Relaxed point defects in CuAl5S4Te4 (P1)

Each is one defect in a periodic cell, named by the atoms that it adds and removes. Nearby atoms may have rearranged, and its site needn't be the most stable one. Unless it was free, the lattice is the bulk crystal's, which may come from another functional.

Al in place of one Cu atom (Al21Cu3S16Te16, charge +2), relaxed in r2SCAN+rVV10:
56
Lattice="0.0276 11.2314 0.0913 -11.2407 -0.0277 0.0247 5.5822 -5.5127 11.0758" pbc="T T T"
Al -5.643 0.1 0.045
Al -2.516 2.773 0.101
Cu -11.2 5.519 0.082
Al -5.621 5.722 0.093
Al -8.747 8.365 0.124
S -10.016 1.409 1.325
S -1.28 4.097 1.366
S -9.984 7.023 1.414
S -1.236 9.74 1.363
Te -7.216 4.288 1.572
Te -7.187 9.918 1.631
Te -3.953 1.243 1.676
Te -3.903 6.882 1.717
Al -0.198 2.67 2.733
Al -0.049 8.256 2.771
Al -5.427 2.984 3.012
Al -5.399 8.598 3.057
Te 1.316 -1.166 3.997
Te 1.325 4.413 4.017
Te -7.062 1.302 4.144
S -4.1 -1.393 4.239
S -1.471 1.487 4.168
Te -7.053 6.922 4.18
S -1.419 7.158 4.204
S -4.088 4.23 4.269
Al 2.799 -2.636 5.572
Al -5.274 -0.039 5.596
Al -0.433 0.058 5.553
Cu -2.807 2.779 5.614
Al 2.777 2.941 5.624
Al -5.269 5.586 5.613
Al -0.416 5.674 5.559
Cu -2.773 8.409 5.677
S -1.563 -1.329 6.908
S -4.131 1.334 6.921
S -1.573 4.3 6.928
S -4.147 6.973 6.957
Te 1.184 1.546 7.107
Te 1.225 7.168 7.114
Te -6.755 -1.521 7.22
Te -6.729 4.08 7.237
Al -2.97 -0.119 8.2
Al -2.92 5.576 8.198
Al 3 0.245 8.493
Al 2.972 5.79 8.474
Te -1.503 -3.943 9.513
Te -1.513 1.668 9.56
Te 1.357 -1.429 9.657
S -4.277 -1.249 9.702
Te 1.35 4.178 9.707
S 4.281 -4.197 9.79
S 4.325 1.477 9.799
S -4.239 4.397 9.823
Al -3.199 -2.661 11.029
Al 3.104 2.805 11.112
Al -5.595 5.645 11.184

One Cu vacancy (Al45Cu8S36Te36, charge -1), relaxed in r2SCAN+rVV10:
125
Lattice="-14.0562 2.8178 5.6206 -2.7879 14.0768 5.6873 -5.5684 11.1284 -11.0301" pbc="T T T"
Al -10.987 14.112 -8.054
Te -12.624 12.45 -6.885
S -6.973 12.682 -6.874
S -6.983 18.265 -6.83
S -9.679 15.344 -6.739
Al -5.985 11.193 -5.534
Al -10.855 11.088 -5.441
Cu -8.34 13.917 -5.423
Al -14.042 14.076 -5.391
Al -10.846 16.705 -5.384
Cu -8.331 19.527 -5.371
Al -10.825 22.302 -5.301
S -7.124 9.814 -4.163
S -9.68 12.451 -4.129
S -7.11 15.43 -4.098
S -9.671 18.068 -4.073
S -7.093 21.04 -4.064
Te -4.375 7.057 -3.976
S -18.323 15.443 -4.03
Te -15.628 12.648 -3.925
Te -15.597 18.264 -3.881
S -9.734 23.618 -3.947
Te -12.335 9.617 -3.811
Te -12.334 15.227 -3.769
Te -12.328 20.81 -3.715
Al -8.517 11.006 -2.833
Al -19.719 16.621 -2.777
Al -8.507 16.625 -2.777
Al -8.544 22.197 -2.746
Al -2.588 5.746 -2.562
Al -13.836 11.353 -2.509
Al -13.82 16.961 -2.452
Al -13.786 22.567 -2.409
Te -7.095 7.17 -1.508
Te -18.338 12.728 -1.455
Te -7.078 12.783 -1.461
Te -4.224 4.087 -1.396
Te -4.214 9.698 -1.354
Te -18.308 18.398 -1.366
Te -7.059 18.392 -1.401
Te -15.457 9.676 -1.334
S -9.822 9.88 -1.331
Te -15.449 15.278 -1.293
S -9.812 15.491 -1.286
Te -18.285 23.972 -1.333
S -12.513 12.568 -1.191
Te -15.415 20.897 -1.236
S -9.807 21.061 -1.21
S -12.492 18.168 -1.134
S -12.474 23.793 -1.096
Al -2.428 2.726 0.028
Al -8.815 8.427 0.043
Al -5.623 5.718 0.092
Al -13.686 8.322 0.114
Al -2.437 8.349 0.096
Cu -11.178 11.137 0.122
Al -5.608 11.341 0.145
Al -8.795 14.043 0.088
Al -16.867 11.306 0.159
Al -13.676 13.939 0.161
Cu -11.158 16.743 0.181
Al -16.842 16.921 0.203
Al -5.589 16.933 0.193
Al -13.653 19.538 0.214
Al -20.029 19.64 0.172
Al -8.779 19.634 0.155
Cu -11.147 22.356 0.223
Al -20.052 25.252 0.158
Al -16.819 22.524 0.261
S -1.302 4.114 1.365
S -9.956 7.042 1.397
S -12.509 9.683 1.426
S -9.939 12.651 1.435
S -12.5 15.292 1.482
S -9.926 18.252 1.505
S -12.484 20.903 1.527
Te -7.211 4.3 1.566
Te -7.2 9.918 1.612
Te -3.919 1.26 1.671
Te -15.15 6.837 1.737
Te -3.927 6.874 1.716
Te -18.424 15.492 1.67
Te -7.182 15.519 1.659
Te -18.408 21.119 1.743
Te -15.16 12.457 1.778
Te -3.926 12.496 1.777
Te -15.141 18.062 1.833
Al -11.352 8.235 2.729
Al -11.33 13.844 2.769
Al -11.319 19.458 2.819
Al -5.417 8.604 3.04
Al -16.642 14.187 3.099
Al -5.387 14.251 3.126
Al -16.622 19.796 3.152
Te -9.934 4.403 4.044
Te -9.904 10.015 4.088
Te -9.873 15.61 4.133
Te -7.05 6.92 4.188
S -12.649 7.115 4.23
S -4.1 9.822 4.345
Te -7.014 12.536 4.251
S -12.636 12.711 4.261
Te -18.248 18.117 4.316
S -12.62 18.33 4.312
S -15.332 9.802 4.36
S -15.318 15.402 4.408
S -4.076 15.487 4.363
S -15.303 21.026 4.456
Al -11.673 5.638 5.613
Al -11.624 11.266 5.641
Cu -14.009 8.368 5.683
Al -8.45 8.552 5.687
Cu -13.98 13.974 5.723
Al -8.405 14.168 5.747
Al -11.595 16.877 5.673
Al -16.477 16.764 5.774
Cu -13.969 19.589 5.773
S -12.768 9.883 6.994
S -15.321 12.528 7.029
S -12.718 15.484 7.018
S -15.28 18.114 7.067
Te -10.007 12.752 7.207
Al -14.158 11.081 8.325
Al -14.13 16.642 8.368
S -15.435 15.52 9.781
